Relaxed structures: P42/mnm MnF2(100) on C2/c Nb2O5(001)

4 cells of MnF2(100) on 2 of Nb2O5(001), with [010] along [010]; the film is strained by +0.7% and −2.9% in the plane and +1.2% along its normal. The learned potential PET-MAD placed the film on the substrate, for up to three pairs of terminations. DFT then relaxed up to 6 Å on each side of the interface, with the rest of the substrate held and the rest of the film rigid, and the same atoms of each slab alone.

The interface (64 F, 32 Mn, 28 Nb and 70 O atoms), relaxed in r2SCAN+rVV10:
194
Lattice="4.868 0 0 0 12.77 0 0 0 53.76" pbc="T T F"
O 4.671 0.32 7.388
O 2.237 6.705 7.388
O 2.279 1.423 8.335
O 4.713 7.808 8.335
O 0.837 4.542 8.542
O 3.271 10.927 8.542
Nb 3.737 0.073 8.784
Nb 1.303 6.458 8.784
Nb 1.222 2.748 9.132
Nb 3.656 9.133 9.132
O 4.513 1.913 9.689
O 2.079 8.298 9.689
O 2.74 5.799 10.093
O 0.306 12.184 10.093
O 2.129 3 10.632
O 4.563 9.386 10.632
O 2.753 0.402 11.041
O 0.319 6.787 11.041
O 4.367 3.965 11.624
O 1.933 10.35 11.624
Nb 3.684 2.138 11.719
Nb 3.683 5.736 11.653
Nb 1.25 8.523 11.719
Nb 1.25 12.121 11.653
O 0.351 1.166 12.349
O 2.785 7.551 12.349
O 2.153 5.054 12.857
O 4.587 11.439 12.857
O 2.71 2.166 13.217
O 0.276 8.551 13.217
O 4.516 6.043 13.727
O 2.082 12.428 13.727
Nb 1.175 1.456 14.383
O 0.486 3.24 14.379
Nb 1.175 5.024 14.376
Nb 3.609 7.841 14.383
O 2.92 9.625 14.379
Nb 3.609 11.409 14.376
O 4.516 0.438 15.032
O 2.082 6.823 15.032
O 2.71 4.315 15.542
O 0.276 10.7 15.542
O 2.158 1.446 15.894
O 4.592 7.831 15.894
O 0.352 5.323 16.404
O 2.786 11.708 16.404
Nb 3.693 0.736 17.061
O 4.382 2.52 17.057
Nb 3.693 4.304 17.053
Nb 1.259 7.121 17.061
O 1.948 8.905 17.057
Nb 1.259 10.689 17.053
O 2.786 6.103 17.709
O 0.352 12.488 17.709
O 2.158 3.595 18.219
O 4.592 9.98 18.219
O 2.71 0.726 18.571
O 0.276 7.111 18.571
O 4.516 4.603 19.081
O 2.082 10.988 19.081
Nb 1.175 0.016 19.738
O 0.486 1.8 19.734
Nb 1.175 3.584 19.73
Nb 3.609 6.401 19.738
O 2.92 8.185 19.734
Nb 3.609 9.969 19.73
O 2.082 5.382 20.386
O 4.516 11.768 20.386
O 2.703 2.874 20.866
O 0.282 9.255 20.879
O 4.603 6.379 21.241
O 2.15 12.764 21.259
O 0.364 3.88 21.739
O 2.784 10.257 21.773
O 4.36 1.05 22.429
Nb 3.704 2.86 22.37
Nb 1.34 5.675 22.407
O 1.956 7.475 22.429
Nb 1.231 9.266 22.401
Nb 3.671 12.048 22.443
O 0.362 11.087 23.038
O 2.853 4.684 23.089
O 4.566 8.482 23.513
O 2.15 2.152 23.589
O 0.404 5.631 23.966
O 2.731 12.021 24.025
O 4.555 3.1 24.235
O 2.02 9.482 24.444
Nb 3.604 8.682 25.014
Nb 1.223 2.456 25.097
Nb 3.877 4.926 25.241
Nb 1.215 11.448 25.249
O 3.267 6.781 25.27
O 4.518 10.327 25.448
O 0.962 0.623 25.661
O 2.561 3.685 25.711
O 0.323 4.163 26.318
O 1.816 10.857 26.788
F 4.116 8.479 27.089
F 4.115 11.987 27.424
F 3.858 2.122 27.523
F 3.595 5.59 27.488
Mn 0.135 10.319 28.078
Mn 4.674 3.84 28.256
Mn 0.092 0.7 28.394
Mn 4.777 7.004 28.394
F 1.031 8.628 29.039
F 1.12 2.366 29.12
F 0.969 5.444 29.165
F 1.043 11.841 29.314
F 3.497 10.195 29.676
F 3.542 0.71 29.941
F 3.452 3.912 29.911
F 3.396 7.092 29.864
Mn 2.401 8.725 30.703
Mn 2.527 11.832 30.703
Mn 2.417 2.272 30.76
Mn 2.362 5.479 30.763
F 1.361 7.114 31.622
F 1.432 0.669 31.682
F 1.395 3.88 31.684
F 1.455 10.276 31.69
F 3.847 8.69 32.236
F 3.842 2.308 32.285
F 3.827 5.507 32.266
F 3.866 11.861 32.269
Mn 4.85 0.707 33.202
Mn 4.85 3.899 33.202
Mn 4.85 7.092 33.202
Mn 4.85 10.284 33.202
F 0.936 2.303 34.162
F 0.936 5.496 34.162
F 0.936 8.688 34.162
F 0.936 11.881 34.162
F 3.37 0.707 34.69
F 3.37 3.899 34.69
F 3.37 7.092 34.69
F 3.37 10.284 34.69
Mn 2.416 2.303 35.65
Mn 2.416 5.496 35.65
Mn 2.416 8.688 35.65
Mn 2.416 11.881 35.65
F 1.461 0.707 36.61
F 1.461 3.899 36.61
F 1.461 7.092 36.61
F 1.461 10.284 36.61
F 3.895 2.303 37.138
F 3.895 5.496 37.138
F 3.895 8.688 37.138
F 3.895 11.881 37.138
Mn 4.85 0.707 38.098
Mn 4.85 3.899 38.098
Mn 4.85 7.092 38.098
Mn 4.85 10.284 38.098
F 0.936 2.303 39.058
F 0.936 5.496 39.058
F 0.936 8.688 39.058
F 0.936 11.881 39.058
F 3.37 0.707 39.586
F 3.37 3.899 39.586
F 3.37 7.092 39.586
F 3.37 10.284 39.586
Mn 2.416 2.303 40.546
Mn 2.416 5.496 40.546
Mn 2.416 8.688 40.546
Mn 2.416 11.881 40.546
F 1.461 0.707 41.506
F 1.461 3.899 41.506
F 1.461 7.092 41.506
F 1.461 10.284 41.506
F 3.895 2.303 42.034
F 3.895 5.496 42.034
F 3.895 8.688 42.034
F 3.895 11.881 42.034
Mn 4.85 0.707 42.994
Mn 4.85 3.899 42.994
Mn 4.85 7.092 42.994
Mn 4.85 10.284 42.994
F 0.936 2.303 43.954
F 0.936 5.496 43.954
F 0.936 8.688 43.954
F 0.936 11.881 43.954
F 3.37 0.707 44.482
F 3.37 3.899 44.482
F 3.37 7.092 44.482
F 3.37 10.284 44.482
Mn 2.416 2.303 45.442
Mn 2.416 5.496 45.442
Mn 2.416 8.688 45.442
Mn 2.416 11.881 45.442
F 1.461 0.707 46.402
F 1.461 3.899 46.402
F 1.461 7.092 46.402
F 1.461 10.284 46.402

The strained slab of P42/mnm MnF2(100) alone (64 F and 32 Mn atoms), relaxed in r2SCAN+rVV10:
96
Lattice="4.868 0 0 0 12.77 0 0 0 33.6" pbc="T T F"
F 4.05 2.319 7.254
F 4.048 5.511 7.253
F 4.049 8.704 7.254
F 4.049 11.896 7.255
Mn 4.78 0.722 8.202
Mn 4.78 3.915 8.202
Mn 4.78 7.107 8.201
Mn 4.78 10.3 8.202
F 0.997 2.319 9.123
F 0.998 5.511 9.124
F 0.995 8.703 9.125
F 0.995 11.896 9.125
F 3.396 0.721 9.733
F 3.396 3.914 9.733
F 3.396 7.106 9.733
F 3.397 10.299 9.734
Mn 2.397 2.317 10.67
Mn 2.398 5.51 10.671
Mn 2.397 8.702 10.67
Mn 2.397 11.895 10.671
F 1.428 0.721 11.633
F 1.429 3.914 11.634
F 1.428 7.106 11.633
F 1.426 10.298 11.632
F 3.863 2.318 12.164
F 3.862 5.51 12.165
F 3.865 8.703 12.162
F 3.864 11.895 12.163
Mn 4.851 0.722 13.128
Mn 4.851 3.914 13.128
Mn 4.851 7.107 13.128
Mn 4.851 10.299 13.128
F 0.937 2.318 14.088
F 0.937 5.51 14.088
F 0.937 8.703 14.088
F 0.937 11.895 14.088
F 3.371 0.722 14.616
F 3.371 3.914 14.616
F 3.371 7.107 14.616
F 3.371 10.299 14.616
Mn 2.417 2.318 15.576
Mn 2.417 5.51 15.576
Mn 2.417 8.703 15.576
Mn 2.417 11.895 15.576
F 1.462 0.722 16.536
F 1.462 3.914 16.536
F 1.462 7.107 16.536
F 1.462 10.299 16.536
F 3.897 2.318 17.064
F 3.897 5.51 17.064
F 3.897 8.703 17.064
F 3.897 11.895 17.064
Mn 4.851 0.722 18.024
Mn 4.851 3.914 18.024
Mn 4.851 7.107 18.024
Mn 4.851 10.299 18.024
F 0.937 2.318 18.984
F 0.937 5.51 18.984
F 0.937 8.703 18.984
F 0.937 11.895 18.984
F 3.371 0.722 19.512
F 3.371 3.914 19.512
F 3.371 7.107 19.512
F 3.371 10.299 19.512
Mn 2.417 2.318 20.472
Mn 2.417 5.51 20.472
Mn 2.417 8.703 20.472
Mn 2.417 11.895 20.472
F 1.462 0.722 21.432
F 1.462 3.914 21.432
F 1.462 7.107 21.432
F 1.462 10.299 21.432
F 3.897 2.318 21.96
F 3.897 5.51 21.96
F 3.897 8.703 21.96
F 3.897 11.895 21.96
Mn 4.851 0.722 22.92
Mn 4.851 3.914 22.92
Mn 4.851 7.107 22.92
Mn 4.851 10.299 22.92
F 0.937 2.318 23.88
F 0.937 5.51 23.88
F 0.937 8.703 23.88
F 0.937 11.895 23.88
F 3.371 0.722 24.408
F 3.371 3.914 24.408
F 3.371 7.107 24.408
F 3.371 10.299 24.408
Mn 2.417 2.318 25.368
Mn 2.417 5.51 25.368
Mn 2.417 8.703 25.368
Mn 2.417 11.895 25.368
F 1.462 0.722 26.328
F 1.462 3.914 26.328
F 1.462 7.107 26.328
F 1.462 10.299 26.328
